Relaxed structures: Ia-3 Mg3P2(110) on I4/m Ba2CaWO6(112)

1 cell of Mg3P2(110) on 2 of Ba2CaWO6(112), with [1-1-1] along [1-31]; the film is strained by −1.0% and −1.0% in the plane and +0.6% along its normal. The learned potential PET-MAD placed the film on the substrate, for up to three pairs of terminations. DFT then relaxed up to 6 Å on each side of the interface, with the rest of the substrate held and the rest of the film rigid, and the same atoms of each slab alone.

The interface (28 Ba, 14 Ca, 60 Mg, 84 O, 40 P and 14 W atoms), relaxed in r2SCAN+rVV10:
240
Lattice="5.9258 8.3789 0 -5.9258 8.3789 0 0 0 56" pbc="T T F"
O -1.32 4.196 7.422
O -3.669 8.37 7.374
O 2.257 8.37 7.374
O -1.32 12.575 7.422
Ca -5.631 8.373 8.302
Ca 0.295 8.373 8.302
Ba -2.869 6.352 8.407
Ba 3.057 6.352 8.407
Ba -2.869 10.39 8.4
Ba 3.056 10.39 8.4
O 0.135 2.302 8.555
O 0.151 6.066 8.573
O 0.135 10.681 8.555
O 0.151 14.445 8.573
W -0.071 4.183 8.723
W -0.071 12.562 8.723
O 1.758 4.173 9.335
O 1.758 12.552 9.335
O -1.615 8.374 10.029
O 4.311 8.374 10.029
O -1.03 4.179 10.241
O -4.401 8.411 10.194
O 1.525 8.411 10.194
O -1.03 12.558 10.241
Ca 2.935 4.186 11.421
O -2.973 6.454 11.414
O 2.953 6.454 11.414
W -2.961 8.373 11.406
W 2.965 8.373 11.406
Ca 2.935 12.565 11.421
Ba -0.003 1.959 11.537
Ba 0.003 6.404 11.539
O -2.908 10.295 11.469
Ba -0.003 10.338 11.537
O 3.018 10.295 11.469
Ba 0.003 14.783 11.539
O -1.6 8.325 12.811
O 4.326 8.325 12.811
O -4.316 8.379 12.811
O 1.609 8.379 12.811
O -1.353 4.244 13.058
O 1.363 4.189 13.058
O -1.354 12.622 13.058
O 1.363 12.568 13.058
O -0.034 2.269 14.378
W 0.004 4.189 14.416
Ba -2.959 6.284 14.416
Ba 2.967 6.284 14.416
Ca -5.922 8.379 14.416
Ca 0.004 8.379 14.416
Ba -2.959 10.474 14.416
Ba 2.967 10.474 14.416
O -0.034 10.648 14.378
W 0.004 12.568 14.416
O 0.042 6.11 14.454
O 0.042 14.489 14.454
O 1.362 4.135 15.774
O -1.355 4.189 15.774
O 1.362 12.514 15.774
O -1.355 12.568 15.774
O -4.317 8.433 16.021
O -1.601 8.379 16.021
O 1.608 8.433 16.021
O 4.325 8.379 16.021
O -2.998 6.458 17.341
O 2.928 6.458 17.341
Ba 0.003 2.095 17.379
Ca -2.96 4.189 17.379
Ba 0.003 6.284 17.379
W -2.96 8.379 17.379
W 2.966 8.379 17.379
O -2.921 10.299 17.417
O 3.004 10.299 17.417
Ba 0.003 10.474 17.379
Ca -2.96 12.568 17.379
Ba 0.003 14.663 17.379
O -1.602 8.325 18.737
O 4.324 8.325 18.737
O -4.319 8.379 18.737
O 1.607 8.379 18.737
O -1.356 4.244 18.984
O 1.361 4.189 18.983
O -1.356 12.622 18.984
O 1.361 12.568 18.983
O -0.036 2.269 20.304
W 0.002 4.189 20.342
Ba -2.961 6.284 20.342
Ba 2.965 6.284 20.342
Ca -5.924 8.379 20.342
Ca 0.002 8.379 20.342
Ba -2.961 10.474 20.342
Ba 2.965 10.474 20.342
O -0.036 10.648 20.304
W 0.002 12.568 20.342
O 0.04 6.11 20.38
O 0.04 14.489 20.38
O 1.36 4.135 21.7
O -1.357 4.189 21.7
O 1.36 12.514 21.7
O -1.357 12.568 21.7
O -4.32 8.433 21.947
O -1.603 8.379 21.946
O 1.606 8.433 21.947
O 4.323 8.379 21.946
Ba 0.021 1.952 23.215
Ba 0.008 6.422 23.174
Ba 0.012 10.368 23.172
Ba 0.032 14.816 23.236
Ca -2.94 4.192 23.3
O -2.972 6.459 23.262
O 2.954 6.465 23.265
O -2.913 10.312 23.319
O 3 10.3 23.319
Ca -2.944 12.574 23.317
W -2.986 8.396 23.355
W 2.972 8.378 23.355
O 1.016 4.203 24.457
O -4.417 8.373 24.589
O 1.495 8.386 24.61
O 1.104 12.568 24.591
O -1.707 8.348 24.747
O 4.189 8.363 24.798
O -1.837 4.125 25.401
O -1.853 12.648 25.442
O -0.019 2.278 25.91
W -0.039 4.157 25.919
O -0.141 6.061 25.895
O -0.173 10.699 25.9
O -0.056 14.485 25.949
W -0.062 12.606 25.984
Ba -3.113 6.36 26.276
Ca -0.061 8.384 26.276
Ba 2.708 10.414 26.276
Ba 2.729 6.358 26.427
Ba -3.109 10.425 26.426
Ca 5.881 8.38 26.747
O 1.126 4.226 27.365
O -3.942 8.346 27.569
O 0.898 12.534 27.55
O 1.624 8.426 27.819
P -1.454 2.264 28.93
Mg 0.206 4.262 29.102
P 4.476 6.43 29.098
P -1.422 6.289 29.151
Mg 0.187 8.317 29.211
Mg -0.282 12.551 29.208
Mg -3.127 8.27 29.319
Mg 3.046 8.561 29.278
P -1.432 10.3 29.304
Mg -2.8 4.22 29.737
Mg 0.115 14.976 31.123
Mg -0.256 2.008 31.175
Mg 2.964 6.061 31.175
P 1.487 8.212 31.302
P 1.226 12.641 31.318
P 1.259 4.196 31.371
Mg -2.958 10.733 31.367
Mg -0.261 6.332 31.498
P -4.377 8.59 31.529
Mg 0.132 10.319 31.473
Mg 2.922 12.516 33.224
P 4.464 6.503 33.254
Mg 2.875 8.533 33.314
Mg -2.669 8.273 33.421
P -1.445 2.125 33.472
P -1.458 10.521 33.475
Mg -0.226 12.752 33.538
Mg 0.197 4.06 33.708
P -1.444 6.104 33.7
Mg -5.817 8.47 33.73
P 1.51 12.405 35.407
Mg 3.263 6.248 35.477
Mg 0.09 10.228 35.523
Mg -3.056 10.713 35.478
P -4.146 8.405 35.616
P 1.801 8.404 35.615
Mg 0.09 6.583 35.706
Mg 3.26 10.558 35.749
P 1.515 4.406 35.821
Mg -3.062 6.096 35.752
Mg -5.844 8.329 37.468
P -1.435 10.69 37.538
Mg 0.186 12.733 37.523
Mg -0.211 4.084 37.693
P -1.45 6.311 37.743
P -1.452 14.691 37.745
Mg -2.687 8.541 37.794
P 4.463 10.313 37.949
Mg 2.943 4.291 38.02
Mg 2.84 8.271 37.964
Mg 0.16 6.53 39.736
P -4.413 8.219 39.667
Mg -0.232 10.447 39.738
Mg -2.992 6.042 39.779
P 1.247 4.22 39.872
P 1.224 12.6 39.873
Mg 0.159 1.912 40.01
Mg 2.94 10.777 39.963
Mg -0.238 14.756 40.01
P 1.517 8.6 40.079
Mg -2.988 12.518 41.728
P -1.462 6.504 41.794
Mg -3.086 8.542 41.781
P -1.449 2.123 42.001
Mg 3.239 8.269 41.953
P -1.45 10.501 42
Mg -0.213 4.356 42.05
Mg 0.181 12.462 42.222
P -1.438 14.5 42.209
Mg 0.088 8.483 42.275
P 1.53 4.026 43.924
Mg 0.09 1.838 44.022
Mg -2.696 6.228 43.972
Mg 2.834 10.717 43.966
P -4.109 8.416 44.122
P 1.772 8.397 44.12
Mg 0.118 14.957 44.181
Mg 2.898 6.108 44.259
Mg -2.626 10.566 44.283
P 1.495 12.781 44.319
P -1.489 2.305 46.016
Mg 0.143 4.329 45.996
Mg 0.091 8.262 45.993
P -1.496 6.29 46.231
Mg 3.194 8.551 46.324
Mg -0.153 12.523 46.307
P -1.376 14.776 46.278
Mg -3.095 8.284 46.508
P -1.381 10.317 46.502
Mg 2.898 12.656 46.608
Mg 2.737 5.929 47.893
Mg -0.072 1.896 48.007
Mg 0.5 14.929 48.125
P 1.521 8.107 48.229
Mg 0.595 10.364 48.276
Mg -3.103 10.729 48.283
P 1.102 4.165 48.401
Mg -0.194 6.298 48.359
P 1.285 12.649 48.465
P -4.322 8.629 48.671

The strained slab of Ia-3 Mg3P2(110) alone (60 Mg and 40 P atoms), relaxed in r2SCAN+rVV10:
100
Lattice="5.9258 8.3789 0 -5.9258 8.3789 0 0 0 33.6" pbc="T T F"
P -1.4 2.365 6.92
Mg 0.094 4.281 7.108
P 4.472 6.346 7.114
Mg -0.044 8.302 7.116
P -1.454 6.276 7.175
P -1.552 10.239 7.349
Mg 3.578 8.577 7.396
Mg -0.65 12.501 7.362
Mg -2.985 8.181 7.628
Mg -2.838 4.196 7.697
P 1.571 8.252 9.022
Mg 2.977 6.033 9.124
Mg 0.082 14.941 9.104
Mg -0.284 2.088 9.166
P 1.169 12.597 9.27
P 1.25 4.224 9.357
Mg 0.105 10.265 9.438
Mg -3.006 10.746 9.421
Mg -0.215 6.368 9.472
P -4.452 8.601 9.565
P 4.413 6.501 11.249
Mg 2.816 8.531 11.226
Mg 2.885 12.511 11.177
Mg -2.713 8.268 11.422
P -1.487 2.121 11.459
P -1.467 10.495 11.463
Mg -0.264 12.745 11.506
Mg 0.036 0.079 11.744
Mg 0.153 4.067 11.686
P -1.465 6.115 11.653
Mg 3.232 6.251 13.445
Mg -3.087 10.715 13.447
P 1.479 12.407 13.375
Mg 0.059 10.231 13.491
P -4.177 8.407 13.584
P 1.77 8.407 13.584
Mg -3.093 6.099 13.72
Mg 0.059 6.585 13.675
Mg 3.23 10.561 13.717
P 1.484 4.408 13.79
Mg -5.875 8.332 15.437
P -1.465 10.693 15.507
Mg 0.155 12.735 15.491
Mg -0.242 4.087 15.661
P -1.48 6.313 15.712
P 4.444 6.315 15.714
Mg -2.718 8.544 15.763
Mg 2.809 8.274 15.933
P 4.433 10.316 15.918
Mg 2.912 4.294 15.989
P -4.444 8.221 17.635
Mg -3.023 6.044 17.748
Mg 0.129 6.532 17.705
Mg -0.262 10.449 17.707
P 1.216 4.223 17.84
P 1.193 12.602 17.842
Mg 2.909 10.78 17.932
Mg 0.128 1.914 17.978
P 1.486 8.602 18.048
Mg -0.269 14.759 17.978
Mg 2.907 4.142 19.696
Mg -3.116 8.545 19.75
P -1.493 6.507 19.763
Mg 3.208 8.272 19.921
P -1.48 2.125 19.97
Mg -0.244 4.358 20.019
P -1.481 10.504 19.969
Mg 0.058 8.486 20.243
Mg 0.15 12.464 20.191
P -1.469 14.502 20.177
P 1.499 4.029 21.893
Mg -2.727 6.23 21.941
Mg 2.804 10.719 21.935
Mg 0.059 1.84 21.99
P -4.14 8.418 22.091
P 1.741 8.399 22.089
Mg 0.087 14.959 22.15
Mg 2.867 6.11 22.227
Mg -2.657 10.568 22.251
P 1.464 12.784 22.287
P -1.52 2.308 23.985
Mg 0.112 4.332 23.965
Mg 0.06 8.264 23.962
P -1.527 6.293 24.199
P 4.519 6.399 24.246
Mg 3.163 8.554 24.293
Mg -0.184 12.525 24.276
Mg -3.126 8.287 24.477
P -1.412 10.32 24.471
Mg 2.867 12.659 24.577
Mg 2.707 5.931 25.862
Mg -0.103 1.898 25.976
Mg 0.469 14.931 26.094
P 1.49 8.109 26.197
Mg 0.564 10.366 26.244
Mg -0.225 6.301 26.328
Mg -3.134 10.732 26.251
P 1.071 4.167 26.369
P 1.254 12.651 26.434
P -4.353 8.632 26.639

The interface (28 Ba, 14 Ca, 60 Mg, 84 O, 40 P and 14 W atoms), relaxed in r2SCAN+rVV10:
240
Lattice="5.9258 8.3789 0 -5.9258 8.3789 0 0 0 56" pbc="T T F"
O -3.669 8.37 7.421
O 2.257 8.37 7.421
O -1.32 4.196 7.469
O -1.32 12.575 7.469
Ca -5.631 8.373 8.35
Ca 0.295 8.373 8.35
Ba -2.869 10.39 8.448
Ba 3.056 10.39 8.448
Ba -2.869 6.352 8.455
Ba 3.057 6.352 8.455
O 0.135 2.302 8.602
O 0.151 6.066 8.621
O 0.135 10.681 8.602
O 0.151 14.445 8.621
W -0.071 4.183 8.77
W -0.071 12.562 8.77
O 1.758 4.173 9.382
O 1.758 12.552 9.382
O -1.615 8.374 10.077
O 4.311 8.374 10.077
O -4.401 8.411 10.241
O 1.525 8.411 10.241
O -1.03 4.179 10.289
O -1.03 12.558 10.289
Ca 2.935 4.186 11.468
O -2.973 6.454 11.461
O 2.953 6.454 11.461
W -2.961 8.373 11.453
W 2.965 8.373 11.453
O -2.908 10.295 11.517
O 3.018 10.295 11.517
Ca 2.935 12.565 11.468
Ba -0.003 1.959 11.585
Ba 0.003 6.404 11.586
Ba -0.003 10.338 11.585
Ba 0.003 14.783 11.586
O -1.6 8.325 12.859
O 4.326 8.325 12.859
O -4.316 8.379 12.859
O 1.609 8.379 12.859
O -1.353 4.244 13.105
O 1.363 4.189 13.105
O -1.354 12.622 13.105
O 1.363 12.568 13.105
O -0.034 2.269 14.425
O -0.034 10.648 14.425
W 0.004 4.189 14.463
O 0.042 6.11 14.502
Ba -2.959 6.284 14.463
Ba 2.967 6.284 14.463
Ca -5.922 8.379 14.463
Ca 0.004 8.379 14.463
Ba -2.959 10.474 14.463
Ba 2.967 10.474 14.463
W 0.004 12.568 14.463
O 0.042 14.489 14.502
O 1.362 4.135 15.822
O -1.355 4.189 15.822
O 1.362 12.514 15.822
O -1.355 12.568 15.822
O -4.317 8.433 16.068
O -1.601 8.379 16.068
O 1.608 8.433 16.068
O 4.325 8.379 16.068
Ba 0.003 2.095 17.426
Ca -2.96 4.189 17.426
Ba 0.003 6.284 17.426
O -2.998 6.458 17.388
O 2.928 6.458 17.388
W -2.96 8.379 17.426
W 2.966 8.379 17.426
Ba 0.003 10.474 17.426
Ca -2.96 12.568 17.426
Ba 0.003 14.663 17.426
O -2.921 10.299 17.465
O 3.004 10.299 17.465
O -1.602 8.325 18.785
O 4.324 8.325 18.785
O -4.319 8.379 18.785
O 1.607 8.379 18.785
O -1.356 4.244 19.031
O 1.361 4.189 19.031
O -1.356 12.622 19.031
O 1.361 12.568 19.031
O -0.036 2.269 20.351
W 0.002 4.189 20.389
O 0.04 6.11 20.427
Ba -2.961 6.284 20.389
Ba 2.965 6.284 20.389
Ca -5.924 8.379 20.389
Ca 0.002 8.379 20.389
Ba -2.961 10.474 20.389
Ba 2.965 10.474 20.389
O -0.036 10.648 20.351
W 0.002 12.568 20.389
O 0.04 14.489 20.427
O 1.36 4.135 21.748
O -1.357 4.189 21.748
O 1.36 12.514 21.748
O -1.357 12.568 21.748
O -4.32 8.433 21.994
O -1.603 8.379 21.994
O 1.606 8.433 21.994
O 4.323 8.379 21.994
Ba 0.013 6.411 23.24
Ba 0.009 10.393 23.245
Ba 0.017 1.963 23.274
Ca -2.946 4.195 23.348
O 2.945 6.449 23.297
O -2.945 6.47 23.317
O -2.928 10.32 23.338
Ba 0.003 14.818 23.322
W -2.981 8.396 23.38
W 2.962 8.368 23.394
O 3.011 10.292 23.398
Ca -2.924 12.567 23.373
O -4.422 8.389 24.62
O 1.066 12.666 24.572
O 1.103 4.165 24.653
O 1.508 8.359 24.655
O 4.206 8.305 24.828
O -1.704 8.414 24.785
O -1.854 4.146 25.44
O -1.719 12.575 25.499
O -0.158 6.066 25.95
O 0.072 10.702 25.93
O -0.141 2.279 26.017
W -0.08 4.172 26.033
W 0.087 12.587 26.093
O -0.012 14.462 26.127
Ba -3.116 6.414 26.273
Ba 2.812 10.335 26.29
Ba -3.185 10.399 26.311
Ba 2.706 6.28 26.379
Ca -0.077 8.45 26.385
Ca 5.833 8.349 26.796
O 1.423 12.524 27.406
O 0.932 4.207 27.573
O -4.029 8.4 27.575
O 1.578 8.199 27.864
P -1.322 10.134 28.936
P 4.245 6.169 29.145
Mg 2.534 12.503 29.098
P -1.706 6.156 29.168
Mg 2.991 8.364 29.236
P 4.344 10.516 29.216
Mg -0.065 4.274 29.321
Mg 0.131 7.981 29.319
Mg -3.156 8.39 29.29
Mg -2.443 12.206 29.64
Mg -0.027 14.51 31.016
Mg -0.094 10.445 31.13
Mg 0.199 1.785 31.188
P 1.527 3.993 31.284
P 1.551 8.443 31.328
Mg 2.759 6.258 31.368
P 1.49 12.478 31.374
Mg -2.749 6.057 31.524
P -4.397 8.084 31.518
Mg 3.056 10.49 31.571
Mg -0.094 4.271 33.314
P -1.473 14.341 33.262
P -1.191 1.975 33.444
Mg 0.251 8.185 33.404
Mg -2.889 12.159 33.397
P -1.175 10.353 33.477
Mg -2.899 8.537 33.553
Mg 0.274 12.522 33.619
Mg -0.104 16.419 33.584
P -1.476 6.335 33.683
Mg 3.027 10.27 35.33
P 1.512 4.252 35.4
Mg 3.132 6.295 35.385
Mg -3.191 6.025 35.555
P -4.429 8.252 35.605
P 1.495 8.253 35.607
Mg 0.259 2.103 35.656
Mg -0.14 10.212 35.826
P 1.484 12.254 35.811
Mg -0.037 6.232 35.882
P 4.459 10.159 37.529
Mg 2.715 4.008 37.6
Mg -2.82 8.471 37.598
Mg -0.046 16.362 37.641
P -1.733 6.161 37.734
P 4.17 6.162 37.735
Mg -0.04 12.718 37.825
Mg 2.708 8.318 37.871
P -1.462 10.54 37.941
Mg 3.105 12.231 37.871
Mg -0.139 2.104 39.643
Mg -0.042 6.08 39.59
P -4.442 8.445 39.656
Mg 0.259 10.21 39.815
P 1.496 4.063 39.862
Mg -3.193 6.297 39.912
P 1.497 12.443 39.863
Mg 3.127 6.024 40.084
P 1.508 8.062 40.07
Mg -2.891 10.424 40.136
P -1.469 5.967 41.785
Mg -5.643 8.189 41.855
Mg 3.036 12.169 41.901
Mg -0.11 12.654 41.857
P -1.179 1.966 41.993
P -1.2 10.346 41.994
Mg 0.281 4.12 42.127
Mg -0.116 8.037 42.13
Mg 3.036 8.524 42.085
P 4.461 6.347 42.199
Mg -2.898 10.27 43.846
Mg -2.794 6.295 43.901
P 1.516 12.629 43.924
Mg 2.718 6.001 44.058
P -4.428 8.243 44.109
P 1.513 8.249 44.106
Mg 0.264 10.477 44.14
Mg -0.117 1.839 44.331
P 1.48 3.861 44.309
Mg -0.061 14.616 44.386
P -1.469 10.145 46.012
Mg -0.019 8.01 46.147
Mg 3.101 8.476 46.121
Mg 2.795 12.378 46.091
P -1.67 6.143 46.215
P 4.15 6.146 46.288
Mg 0.046 4.32 46.432
Mg -3.218 8.273 46.398
P -1.363 2.107 46.529
Mg -2.854 12.19 46.456
Mg 0.017 10.581 47.918
Mg 0.136 14.539 47.86
Mg 0.656 1.783 48.158
Mg 2.288 6.244 48.187
P 1.441 8.519 48.212
P 1.54 4.011 48.438
Mg 2.956 10.445 48.442
P 1.549 12.471 48.377
Mg -2.852 6.089 48.453
P -4.348 7.991 48.62

The strained slab of Ia-3 Mg3P2(110) alone (60 Mg and 40 P atoms), relaxed in r2SCAN+rVV10:
100
Lattice="5.9258 8.3789 0 -5.9258 8.3789 0 0 0 33.6" pbc="T T F"
P -1.394 10.138 6.931
P 4.196 6.116 7.144
P -1.889 6.215 7.2
Mg 2.727 12.459 7.243
Mg -0.185 8.028 7.345
Mg 3.499 8.404 7.34
P -1.47 2.273 7.381
Mg -2.517 12.212 7.487
Mg -3.074 8.485 7.596
Mg -0.26 4.443 7.706
Mg -0.102 14.485 9.004
P 1.543 8.451 9.112
Mg -0.175 10.488 9.108
Mg 0.198 1.827 9.298
P 1.543 3.993 9.336
Mg 2.768 6.245 9.309
P 1.439 12.474 9.381
Mg -2.837 6.05 9.615
P -4.475 8.074 9.597
Mg 3.029 10.506 9.619
Mg 0.306 8.201 11.339
P -1.506 14.359 11.296
Mg -0.105 4.28 11.361
Mg -2.881 12.183 11.435
P -1.225 1.986 11.503
P -1.173 10.35 11.497
Mg -2.906 8.552 11.598
Mg 0.243 12.54 11.645
P -1.467 6.363 11.699
Mg -0.158 16.42 11.653
P 1.494 4.262 13.423
Mg 3.114 6.305 13.407
Mg 3.01 10.28 13.352
Mg -3.209 6.035 13.577
P -4.447 8.262 13.627
P 1.477 8.263 13.63
Mg 0.241 2.113 13.679
Mg -0.158 10.222 13.849
P 1.466 12.264 13.833
Mg -0.054 6.242 13.904
Mg 2.697 4.019 15.623
Mg -2.838 8.481 15.62
P 4.441 10.169 15.551
Mg -0.064 16.372 15.664
P -1.75 6.171 15.756
P 4.152 6.172 15.758
Mg -0.058 12.728 15.847
Mg 2.69 8.328 15.894
Mg 3.087 12.241 15.894
P -1.48 10.55 15.964
Mg -0.06 6.09 17.612
Mg -0.157 2.114 17.666
P -4.46 8.455 17.678
Mg 0.241 10.22 17.837
P 1.478 4.073 17.885
Mg -3.211 6.307 17.935
P 1.479 12.453 17.886
Mg 3.11 6.034 18.107
P 1.49 8.072 18.093
Mg -2.909 10.434 18.159
P -1.487 5.977 19.808
Mg -5.661 8.199 19.878
Mg 3.018 12.179 19.924
Mg -0.128 12.664 19.879
P -1.197 1.976 20.016
P -1.218 10.356 20.017
Mg 0.263 4.13 20.149
Mg 3.018 8.534 20.107
P 4.443 6.357 20.222
Mg -0.134 8.047 20.153
Mg -2.812 6.305 21.924
Mg -2.916 10.28 21.869
P 1.498 12.639 21.947
Mg 2.7 6.011 22.081
P -4.446 8.253 22.132
P 1.495 8.259 22.128
Mg 0.246 10.487 22.163
P 1.463 3.871 22.331
Mg -0.134 1.849 22.354
Mg -0.079 14.626 22.408
P -1.487 10.155 24.035
Mg 3.083 8.486 24.144
Mg 2.777 12.388 24.114
P -1.688 6.153 24.237
Mg -0.037 8.02 24.17
P 4.132 6.156 24.31
Mg -3.236 8.283 24.421
Mg 0.029 4.33 24.455
Mg -2.872 12.2 24.478
P -1.381 2.118 24.552
Mg -0.001 10.591 25.941
Mg 0.118 14.549 25.882
Mg 0.639 1.793 26.18
Mg 2.27 6.254 26.209
P 1.423 8.529 26.235
P 1.531 12.481 26.4
P 1.522 4.021 26.46
Mg -2.87 6.099 26.476
Mg 2.938 10.455 26.465
P -4.366 8.001 26.642

The interface (28 Ba, 14 Ca, 60 Mg, 84 O, 40 P and 14 W atoms), relaxed in r2SCAN+rVV10:
240
Lattice="5.9258 8.3789 0 -5.9258 8.3789 0 0 0 56" pbc="T T F"
O -1.456 4.214 7.201
O 1.465 4.168 7.201
O 1.465 12.547 7.201
O -1.456 12.593 7.201
W 0.003 4.184 8.263
W 0.003 12.563 8.263
O -0.031 2.238 8.454
Ba -2.965 5.981 8.547
Ba 2.961 5.981 8.547
O 0.042 6.133 8.469
Ca -5.921 8.377 8.533
Ca 0.005 8.377 8.533
O -0.032 10.617 8.454
Ba -2.953 10.769 8.55
Ba 2.973 10.769 8.55
O 0.042 14.512 8.469
O -1.348 4.201 9.836
O 1.362 4.155 9.838
O 1.362 12.534 9.838
O -1.348 12.58 9.836
O -4.283 8.427 9.941
O -1.636 8.356 9.941
O 1.643 8.427 9.941
O 4.29 8.356 9.941
Ba 0.008 2.188 11.321
Ba 0.006 6.189 11.323
O -3.006 6.461 11.338
O 2.92 6.461 11.338
Ba 0.008 10.566 11.321
Ba 0.006 14.568 11.323
Ca -2.957 4.187 11.412
W -2.958 8.374 11.372
W 2.968 8.374 11.372
O -2.917 10.289 11.391
O 3.009 10.289 11.391
Ca -2.957 12.566 11.412
O -1.6 8.325 12.718
O 4.326 8.325 12.718
O -4.316 8.379 12.718
O 1.609 8.379 12.718
O -1.353 4.244 12.964
O 1.363 4.189 12.964
O -1.354 12.622 12.964
O 1.363 12.568 12.964
O -0.034 2.269 14.284
W 0.004 4.189 14.322
Ba -2.959 6.284 14.322
Ba 2.967 6.284 14.322
Ca -5.922 8.379 14.322
Ca 0.004 8.379 14.322
Ba -2.959 10.474 14.322
Ba 2.967 10.474 14.322
O -0.034 10.648 14.284
W 0.004 12.568 14.322
O 0.042 6.11 14.361
O 0.042 14.489 14.361
O 1.362 4.135 15.681
O -1.355 4.189 15.681
O 1.362 12.514 15.681
O -1.355 12.568 15.681
O -4.317 8.433 15.927
O -1.601 8.379 15.927
O 1.608 8.433 15.927
O 4.325 8.379 15.927
O -2.998 6.458 17.247
O 2.928 6.458 17.247
Ba 0.003 2.095 17.285
Ca -2.96 4.189 17.285
Ba 0.003 6.284 17.285
W -2.96 8.379 17.285
W 2.966 8.379 17.285
O -2.921 10.299 17.323
O 3.004 10.299 17.323
Ba 0.003 10.474 17.285
Ca -2.96 12.568 17.285
Ba 0.003 14.663 17.285
O -1.602 8.325 18.643
O 4.324 8.325 18.643
O -4.319 8.379 18.644
O 1.607 8.379 18.644
O -1.356 4.244 18.89
O 1.361 4.189 18.89
O -1.356 12.622 18.89
O 1.361 12.568 18.89
O -0.036 2.269 20.21
W 0.002 4.189 20.248
Ba -2.961 6.284 20.248
Ba 2.965 6.284 20.248
Ca -5.924 8.379 20.248
Ca 0.002 8.379 20.248
Ba -2.961 10.474 20.248
Ba 2.965 10.474 20.248
O -0.036 10.648 20.21
W 0.002 12.568 20.248
O 0.04 6.11 20.286
O 0.04 14.489 20.286
O 1.36 4.135 21.607
O -1.357 4.189 21.607
O 1.36 12.514 21.607
O -1.357 12.568 21.607
O -4.32 8.433 21.853
O -1.603 8.379 21.853
O 1.606 8.433 21.853
O 4.323 8.379 21.853
Ca 2.965 4.193 23.137
Ba -0.006 2.149 23.218
Ba -0.025 6.243 23.209
O -3.012 6.47 23.171
O 2.921 6.484 23.157
W -2.961 8.381 23.208
W 2.964 8.41 23.193
O -2.919 10.296 23.203
O 3.005 10.308 23.197
Ba -0.001 10.527 23.236
Ca 2.955 12.575 23.186
Ba 0.012 14.634 23.225
O 1.323 4.179 24.648
O -1.63 8.341 24.63
O -4.304 8.408 24.628
O 1.629 8.428 24.621
O 4.307 8.353 24.623
O -1.343 12.607 24.686
O -1.384 4.207 24.758
O 1.369 12.548 24.805
Ba 2.948 6.181 25.891
O -0.015 2.275 26.029
O 0.031 6.135 25.966
Ba -2.964 10.626 25.988
O 0.042 14.516 26.042
Ca 0.004 0.024 26.144
W 0.056 4.211 26.149
Ba -2.994 6.056 26.128
Ca 0.023 8.371 26.141
O -0.125 10.641 26.05
Ba 2.979 10.704 26.122
W -0.071 12.584 26.194
O 1.51 4.22 27.28
O -1.522 12.691 27.341
O -1.342 4.265 27.392
O 1.288 12.483 27.457
Mg 2.951 4.364 28.698
P 2.415 6.822 29.022
Mg -1.504 4.268 29.302
P -3.096 10.345 29.268
Mg 1.305 12.396 29.416
P 3.074 10.486 29.47
P -3.226 6.122 29.593
Mg -2.188 8.228 29.758
Mg 4.188 8.248 29.918
Mg 1.29 8.894 29.855
Mg 1.284 2.143 31.215
Mg 1.363 6.241 31.289
Mg -1.562 10.587 31.406
P -0.249 12.679 31.432
P -0.169 4.224 31.477
P -0.403 8.272 31.509
Mg 0.998 14.845 31.473
Mg -1.82 6.115 31.844
P 5.666 8.607 31.825
Mg 4.067 10.708 31.821
P -3.197 10.734 33.431
Mg 1.306 12.401 33.474
Mg -1.767 12.913 33.515
P 2.408 6.354 33.646
Mg 0.961 8.522 33.589
P -3.487 6.323 33.692
Mg 0.986 4.173 33.804
Mg 4.123 8.16 33.812
Mg -4.524 8.655 33.839
P 2.715 10.356 33.896
Mg -1.783 6.438 35.532
Mg -1.888 10.413 35.587
P -0.267 12.456 35.602
Mg -1.491 2.304 35.757
P -0.25 8.455 35.809
P 5.674 8.456 35.807
Mg 0.985 14.605 35.858
P -0.239 4.454 36.013
Mg 1.384 6.496 36.028
Mg 1.281 10.476 36.084
P -3.215 6.549 37.73
Mg 4.064 8.237 37.8
Mg -4.636 8.725 37.843
Mg -1.47 12.699 37.802
P -2.926 10.546 37.937
P 2.977 10.547 37.936
Mg 1.284 3.99 38.027
Mg -1.861 4.476 38.073
P 2.707 6.168 38.143
Mg -1.464 8.39 38.073
Mg 1.287 10.628 39.791
Mg 1.384 14.604 39.845
P 5.686 8.263 39.858
Mg 0.985 6.498 40.016
P -0.253 4.265 40.065
Mg 4.437 10.411 40.114
P -0.251 12.645 40.064
Mg 4.136 6.284 40.338
P -0.264 8.646 40.272
Mg -1.883 10.684 40.286
P 2.714 10.741 41.987
Mg 1.354 4.054 42.059
Mg -1.791 4.539 42.103
Mg -4.964 8.519 42.057
P -3.502 6.363 42.195
P 2.445 6.362 42.196
Mg -1.792 8.184 42.287
Mg 1.36 8.671 42.332
Mg 0.964 12.588 42.329
P -3.216 10.361 42.401
Mg 4.143 6.438 44.048
P -0.272 4.079 44.126
Mg 4.038 10.413 44.103
Mg 0.981 6.231 44.342
P -0.269 8.459 44.308
P 5.672 8.465 44.311
Mg -1.474 10.707 44.26
Mg -4.565 6.49 44.533
P -0.236 12.847 44.511
Mg 1.306 2.091 44.588
P 2.713 6.563 46.214
Mg -1.55 4.33 46.293
Mg -1.856 8.232 46.323
Mg 1.263 8.698 46.349
P 2.914 10.565 46.416
P -2.906 10.562 46.49
Mg 4.462 8.435 46.6
Mg 1.198 12.388 46.634
P -3.319 6.222 46.731
Mg -1.828 12.897 46.658
Mg 1.108 2.169 48.062
Mg 1.227 6.127 48.12
P -0.197 8.188 48.414
Mg -1.044 10.464 48.388
Mg 0.588 14.925 48.36
P -0.304 4.237 48.579
Mg -1.712 6.263 48.644
P -0.295 12.698 48.64
Mg 4.097 10.619 48.655
P 5.592 8.717 48.822
